Relaxed structures from a DFT study of these cases:
- a 2-atom Al cluster on bare MgO(100)
- a single Al adatom on bare MgO(100)
- a 3-atom Al cluster on bare MgO(100)
- a 4-atom Al cluster on bare MgO(100)
- a 5-atom Al cluster on bare MgO(100)
- a 6-atom Al cluster on bare MgO(100)

They can include metastable forms and reference structures, such as a clean host or a free molecule. Learned potentials proposed many of the starting structures, and made any amorphous part.

A slab (Al6Mg48O48), relaxed in r2SCAN+rVV10 with the first 32 atoms held:
102
Lattice="11.8655 0 0 0 11.8655 0 0 0 22.7" pbc="T T F"
O 1.465 1.476 2
O 4.431 1.476 2
O 7.398 1.476 2
O 10.364 1.476 2
Mg 2.948 2.96 2.04
Mg 5.915 2.96 2.04
Mg 8.881 2.96 2.04
Mg 11.847 2.96 2.04
O 1.465 4.443 2
O 4.431 4.443 2
O 7.398 4.443 2
O 10.364 4.443 2
Mg 2.948 5.926 2.04
Mg 5.915 5.926 2.04
Mg 8.881 5.926 2.04
Mg 11.847 5.926 2.04
O 1.465 7.409 2
O 4.431 7.409 2
O 7.398 7.409 2
O 10.364 7.409 2
Mg 2.948 8.892 2.04
Mg 5.915 8.892 2.04
Mg 8.881 8.892 2.04
Mg 11.847 8.892 2.04
O 1.465 10.376 2
O 4.431 10.376 2
O 7.398 10.376 2
O 10.364 10.376 2
Mg 2.948 11.859 2.04
Mg 5.915 11.859 2.04
Mg 8.881 11.859 2.04
Mg 11.847 11.859 2.04
Mg 1.449 1.492 4.116
Mg 4.443 1.496 4.108
Mg 7.409 1.487 4.117
Mg 10.363 1.485 4.123
O 2.945 2.944 4.14
O 5.907 2.957 4.119
O 8.888 2.969 4.101
O 11.854 2.955 4.128
Mg 1.457 4.447 4.117
Mg 4.435 4.448 4.116
Mg 7.404 4.448 4.111
Mg 10.363 4.447 4.114
O 2.945 5.924 4.104
O 5.916 5.924 4.101
O 8.885 5.926 4.104
O 11.842 5.928 4.105
Mg 1.458 7.401 4.117
Mg 4.43 7.395 4.113
Mg 7.406 7.402 4.115
Mg 10.359 7.404 4.117
O 2.942 8.903 4.137
O 5.92 8.9 4.137
O 8.873 8.898 4.13
O 11.853 8.901 4.13
Mg 1.453 10.364 4.109
Mg 4.449 10.355 4.122
Mg 7.403 10.373 4.123
Mg 10.354 10.372 4.132
O 8.874 11.85 4.129
O -0.001 11.856 4.145
O 2.949 11.859 4.138
O 5.907 11.853 4.162
Mg 2.974 11.855 6.131
Mg 8.913 0.047 6.249
O 7.426 1.52 6.166
O 10.36 1.496 6.206
Mg 5.965 3.017 6.231
Mg 8.883 2.978 6.202
O 1.455 4.464 6.196
O 4.446 4.459 6.201
O 7.408 4.455 6.217
O 10.353 4.457 6.219
Mg 2.944 5.922 6.202
Mg 5.921 5.912 6.2
Mg 8.879 5.92 6.203
Mg 11.842 5.924 6.204
O 1.446 7.396 6.205
O 4.424 7.368 6.194
O 7.406 7.38 6.184
O 10.365 7.391 6.222
Mg 5.912 8.767 6.24
Mg 11.805 8.846 6.232
O 4.426 10.324 6.242
O 10.356 10.363 6.21
Mg 5.995 0.087 6.289
O 1.452 1.469 6.285
O 4.419 1.506 6.276
Mg 11.798 3.015 6.257
Mg 2.949 3.08 6.257
Mg 2.936 8.776 6.257
Mg 8.913 8.841 6.257
O 1.469 10.384 6.318
O 7.417 10.378 6.344
Mg 11.747 11.851 6.265
Al 4.412 10.419 8.238
Al 4.214 1.315 8.287
Al 1.561 1.413 8.256
Al 7.156 10.3 8.315
Al 1.772 10.595 8.284
Al 5.964 0.123 9.742

A slab (Al6Mg48O48), relaxed in PBEsol with the first 32 atoms held:
102
Lattice="11.8655 0 0 0 11.8655 0 0 0 22.7" pbc="T T F"
O 1.465 1.476 2
O 4.431 1.476 2
O 7.398 1.476 2
O 10.364 1.476 2
Mg 2.948 2.96 2.04
Mg 5.915 2.96 2.04
Mg 8.881 2.96 2.04
Mg 11.847 2.96 2.04
O 1.465 4.443 2
O 4.431 4.443 2
O 7.398 4.443 2
O 10.364 4.443 2
Mg 2.948 5.926 2.04
Mg 5.915 5.926 2.04
Mg 8.881 5.926 2.04
Mg 11.847 5.926 2.04
O 1.465 7.409 2
O 4.431 7.409 2
O 7.398 7.409 2
O 10.364 7.409 2
Mg 2.948 8.892 2.04
Mg 5.915 8.892 2.04
Mg 8.881 8.892 2.04
Mg 11.847 8.892 2.04
O 1.465 10.376 2
O 4.431 10.376 2
O 7.398 10.376 2
O 10.364 10.376 2
Mg 2.948 11.859 2.04
Mg 5.915 11.859 2.04
Mg 8.881 11.859 2.04
Mg 11.847 11.859 2.04
Mg 1.465 1.506 4.112
Mg 4.447 1.492 4.126
Mg 10.349 1.491 4.127
O 11.846 2.95 4.15
O 2.95 2.95 4.15
O 5.91 2.954 4.143
O 8.886 2.954 4.143
Mg 4.441 4.449 4.131
Mg 7.398 4.444 4.136
Mg 10.355 4.449 4.131
Mg 1.465 4.452 4.13
O 2.95 5.926 4.113
O 5.922 5.926 4.116
O 8.874 5.926 4.116
O 11.845 5.926 4.113
Mg 1.465 7.4 4.13
Mg 4.441 7.403 4.131
Mg 7.398 7.408 4.136
Mg 10.355 7.403 4.131
O 2.95 8.902 4.15
O 5.91 8.898 4.143
O 8.885 8.898 4.143
O 11.846 8.902 4.15
Mg 1.465 10.346 4.112
Mg 4.447 10.361 4.127
Mg 10.349 10.361 4.126
O 2.944 11.859 4.141
O 11.852 11.859 4.141
Mg 7.398 1.484 4.152
Mg 7.398 10.368 4.152
O 5.901 11.859 4.157
O 8.895 11.859 4.157
O 7.398 1.493 6.242
O 1.465 4.473 6.224
O 4.447 4.469 6.22
O 10.349 4.468 6.221
Mg 2.957 5.926 6.224
Mg 5.918 5.926 6.23
Mg 8.877 5.926 6.23
Mg 11.839 5.926 6.224
O 1.465 7.379 6.224
O 4.446 7.384 6.221
O 10.349 7.383 6.22
O 7.397 10.359 6.243
Mg 2.961 11.859 6.16
Mg 11.834 11.858 6.16
O 1.465 1.476 6.253
O 4.416 1.473 6.294
O 10.38 1.473 6.297
Mg 5.944 3.008 6.297
Mg 8.852 3.008 6.297
Mg 2.968 3.081 6.293
Mg 11.828 3.081 6.294
O 7.398 4.461 6.254
O 7.397 7.391 6.254
Mg 2.967 8.771 6.294
Mg 5.943 8.844 6.296
Mg 8.852 8.844 6.297
Mg 11.828 8.771 6.293
O 1.465 10.375 6.252
O 4.416 10.379 6.297
O 10.379 10.379 6.295
Mg 5.986 11.859 6.305
Mg 8.81 11.859 6.305
Al 1.468 1.429 8.233
Al 1.462 10.421 8.233
Al 4.217 1.383 8.345
Al 10.584 1.376 8.346
Al 4.21 10.476 8.346
Al 10.579 10.469 8.345

A slab (Al6Mg48O48), relaxed in rev-vdW-DF2 with the first 32 atoms held:
102
Lattice="11.8655 0 0 0 11.8655 0 0 0 22.7" pbc="T T F"
O 1.465 1.476 2
O 4.431 1.476 2
O 7.398 1.476 2
O 10.364 1.476 2
Mg 2.948 2.96 2.04
Mg 5.915 2.96 2.04
Mg 8.881 2.96 2.04
Mg 11.847 2.96 2.04
O 1.465 4.443 2
O 4.431 4.443 2
O 7.398 4.443 2
O 10.364 4.443 2
Mg 2.948 5.926 2.04
Mg 5.915 5.926 2.04
Mg 8.881 5.926 2.04
Mg 11.847 5.926 2.04
O 1.465 7.409 2
O 4.431 7.409 2
O 7.398 7.409 2
O 10.364 7.409 2
Mg 2.948 8.892 2.04
Mg 5.915 8.892 2.04
Mg 8.881 8.892 2.04
Mg 11.847 8.892 2.04
O 1.465 10.376 2
O 4.431 10.376 2
O 7.398 10.376 2
O 10.364 10.376 2
Mg 2.948 11.859 2.04
Mg 5.915 11.859 2.04
Mg 8.881 11.859 2.04
Mg 11.847 11.859 2.04
Mg 1.465 1.503 4.132
Mg 4.446 1.491 4.144
Mg 10.35 1.491 4.143
Mg 4.44 4.449 4.147
Mg 10.355 4.449 4.147
Mg 1.465 4.451 4.146
O 2.95 5.926 4.131
O 5.921 5.926 4.133
O 8.874 5.926 4.133
O 11.846 5.926 4.131
Mg 1.465 7.401 4.145
Mg 4.44 7.403 4.147
Mg 10.355 7.403 4.147
Mg 1.465 10.349 4.132
Mg 4.446 10.361 4.143
Mg 10.349 10.361 4.144
Mg 7.398 1.484 4.166
O 2.949 2.948 4.166
O 11.846 2.948 4.167
O 5.91 2.954 4.157
O 8.886 2.954 4.158
Mg 7.398 4.444 4.15
Mg 7.398 7.407 4.15
O 2.949 8.904 4.167
O 5.91 8.898 4.158
O 8.885 8.898 4.157
O 11.846 8.904 4.166
Mg 7.398 10.369 4.166
O 2.943 11.859 4.167
O 5.9 11.859 4.174
O 8.896 11.859 4.174
O 11.852 11.859 4.167
O 4.446 4.465 6.248
O 10.35 4.465 6.249
O 4.445 7.387 6.249
O 10.35 7.387 6.249
Mg 2.966 11.859 6.201
Mg 11.829 11.858 6.201
O 1.465 1.479 6.304
O 4.42 1.475 6.337
O 7.398 1.491 6.27
O 10.376 1.475 6.337
Mg 5.943 3.005 6.326
Mg 8.854 3.005 6.326
Mg 2.969 3.072 6.322
Mg 11.827 3.072 6.322
O 1.465 4.468 6.253
O 7.398 4.459 6.282
Mg 2.956 5.926 6.26
Mg 5.918 5.926 6.266
Mg 8.877 5.926 6.266
Mg 11.839 5.926 6.26
O 1.465 7.384 6.253
O 7.397 7.393 6.281
Mg 2.969 8.78 6.322
Mg 5.942 8.847 6.325
Mg 8.853 8.847 6.326
Mg 11.826 8.78 6.322
O 1.465 10.373 6.304
O 4.419 10.377 6.338
O 7.397 10.361 6.27
O 10.375 10.377 6.337
Mg 5.979 11.859 6.329
Mg 8.816 11.859 6.329
Al 1.465 1.429 8.304
Al 1.464 10.422 8.305
Al 4.222 1.383 8.435
Al 10.574 1.382 8.435
Al 4.221 10.471 8.435
Al 10.574 10.47 8.435

A slab (Al6Mg48O48), relaxed in PBEsol with the first 32 atoms held:
102
Lattice="11.8655 0 0 0 11.8655 0 0 0 22.7" pbc="T T F"
O 1.465 1.476 2
O 4.431 1.476 2
O 7.398 1.476 2
O 10.364 1.476 2
Mg 2.948 2.96 2.04
Mg 5.915 2.96 2.04
Mg 8.881 2.96 2.04
Mg 11.847 2.96 2.04
O 1.465 4.443 2
O 4.431 4.443 2
O 7.398 4.443 2
O 10.364 4.443 2
Mg 2.948 5.926 2.04
Mg 5.915 5.926 2.04
Mg 8.881 5.926 2.04
Mg 11.847 5.926 2.04
O 1.465 7.409 2
O 4.431 7.409 2
O 7.398 7.409 2
O 10.364 7.409 2
Mg 2.948 8.892 2.04
Mg 5.915 8.892 2.04
Mg 8.881 8.892 2.04
Mg 11.847 8.892 2.04
O 1.465 10.376 2
O 4.431 10.376 2
O 7.398 10.376 2
O 10.364 10.376 2
Mg 2.948 11.859 2.04
Mg 5.915 11.859 2.04
Mg 8.881 11.859 2.04
Mg 11.847 11.859 2.04
Mg 1.449 1.49 4.127
Mg 4.444 1.497 4.121
Mg 7.408 1.486 4.135
Mg 10.362 1.483 4.138
O 5.907 2.957 4.134
O 8.888 2.968 4.114
O 11.853 2.954 4.142
Mg 1.458 4.447 4.129
Mg 4.434 4.447 4.132
Mg 7.402 4.447 4.125
Mg 10.362 4.447 4.126
O 2.944 5.924 4.118
O 5.916 5.923 4.114
O 8.886 5.925 4.116
O 11.841 5.929 4.118
Mg 1.459 7.403 4.131
Mg 4.431 7.397 4.129
Mg 7.404 7.402 4.128
Mg 10.359 7.404 4.129
O 8.875 8.898 4.142
O 11.853 8.902 4.145
Mg 1.455 10.364 4.12
Mg 4.45 10.355 4.139
Mg 7.402 10.374 4.138
Mg 10.355 10.373 4.146
O 8.876 11.851 4.143
O 2.943 2.943 4.156
O 2.941 8.905 4.153
O 5.92 8.899 4.153
O 2.949 11.859 4.153
O 5.906 11.855 4.18
O 11.864 11.855 4.159
O 7.429 1.522 6.199
O 10.363 1.497 6.243
Mg 8.884 2.979 6.225
O 1.45 4.467 6.222
O 4.444 4.459 6.235
O 7.408 4.455 6.247
O 10.353 4.457 6.248
Mg 2.943 5.923 6.226
Mg 5.922 5.911 6.226
Mg 8.879 5.919 6.225
Mg 11.84 5.925 6.226
O 1.444 7.396 6.238
O 4.424 7.366 6.225
O 7.411 7.375 6.209
O 10.357 10.362 6.246
Mg 2.976 11.86 6.156
Mg 8.91 0.043 6.279
Mg 6.001 0.082 6.332
O 1.448 1.461 6.314
O 4.416 1.514 6.317
Mg 5.963 3.016 6.262
Mg 11.802 3.015 6.274
Mg 2.941 3.081 6.288
O 10.364 7.391 6.251
Mg 2.937 8.778 6.29
Mg 5.917 8.763 6.281
Mg 8.908 8.842 6.274
Mg 11.806 8.847 6.253
O 4.421 10.329 6.275
Mg 11.752 11.852 6.292
O 1.465 10.382 6.357
O 7.427 10.378 6.365
Al 4.236 1.327 8.337
Al 1.58 1.414 8.31
Al 4.413 10.405 8.283
Al 1.784 10.603 8.324
Al 7.124 10.249 8.363
Al 6.014 0.18 9.746

A slab (Al6Mg48O48), relaxed in rev-vdW-DF2 with the first 32 atoms held:
102
Lattice="11.8655 0 0 0 11.8655 0 0 0 22.7" pbc="T T F"
O 1.465 1.476 2
O 4.431 1.476 2
O 7.398 1.476 2
O 10.364 1.476 2
Mg 2.948 2.96 2.04
Mg 5.915 2.96 2.04
Mg 8.881 2.96 2.04
Mg 11.847 2.96 2.04
O 1.465 4.443 2
O 4.431 4.443 2
O 7.398 4.443 2
O 10.364 4.443 2
Mg 2.948 5.926 2.04
Mg 5.915 5.926 2.04
Mg 8.881 5.926 2.04
Mg 11.847 5.926 2.04
O 1.465 7.409 2
O 4.431 7.409 2
O 7.398 7.409 2
O 10.364 7.409 2
Mg 2.948 8.892 2.04
Mg 5.915 8.892 2.04
Mg 8.881 8.892 2.04
Mg 11.847 8.892 2.04
O 1.465 10.376 2
O 4.431 10.376 2
O 7.398 10.376 2
O 10.364 10.376 2
Mg 2.948 11.859 2.04
Mg 5.915 11.859 2.04
Mg 8.881 11.859 2.04
Mg 11.847 11.859 2.04
Mg 1.45 1.489 4.143
Mg 4.444 1.494 4.138
O 5.907 2.957 4.15
O 8.887 2.967 4.132
Mg 1.458 4.448 4.146
Mg 4.434 4.447 4.148
Mg 7.402 4.447 4.141
Mg 10.362 4.447 4.143
O 2.945 5.925 4.134
O 5.916 5.923 4.131
O 8.885 5.925 4.133
O 11.842 5.928 4.135
Mg 1.46 7.403 4.148
Mg 4.431 7.398 4.146
Mg 7.404 7.402 4.145
Mg 10.359 7.404 4.146
Mg 1.456 10.365 4.135
Mg 7.406 1.484 4.152
Mg 10.361 1.483 4.154
O 2.943 2.942 4.171
O 11.853 2.953 4.158
O 2.942 8.906 4.17
O 5.918 8.9 4.168
O 8.876 8.897 4.156
O 11.854 8.902 4.161
Mg 4.449 10.357 4.157
Mg 7.402 10.374 4.158
Mg 10.355 10.373 4.162
O 0 11.856 4.176
O 2.949 11.859 4.176
O 5.905 11.855 4.195
O 8.877 11.852 4.158
O 7.424 1.516 6.23
O 7.41 7.379 6.238
Mg 2.971 11.862 6.196
Mg 8.907 0.038 6.31
O 10.363 1.495 6.27
Mg 5.96 3.012 6.293
Mg 8.883 2.976 6.263
Mg 11.803 3.012 6.307
Mg 2.94 3.074 6.316
O 1.451 4.464 6.251
O 4.442 4.457 6.262
O 7.407 4.453 6.278
O 10.354 4.455 6.277
Mg 2.944 5.923 6.263
Mg 5.921 5.913 6.262
Mg 8.879 5.92 6.263
Mg 11.84 5.925 6.264
O 1.446 7.398 6.265
O 4.426 7.372 6.254
O 10.364 7.393 6.28
Mg 2.938 8.785 6.321
Mg 5.921 8.775 6.308
Mg 8.908 8.845 6.306
Mg 11.808 8.85 6.287
O 4.426 10.334 6.316
O 10.358 10.363 6.271
Mg 11.756 11.854 6.32
Mg 5.997 0.07 6.366
O 1.45 1.464 6.361
O 4.417 1.51 6.353
O 1.467 10.383 6.396
O 7.421 10.375 6.388
Al 4.41 10.402 8.35
Al 4.245 1.337 8.4
Al 1.575 1.421 8.394
Al 1.769 10.586 8.398
Al 7.144 10.242 8.451
Al 6.031 0.199 9.842
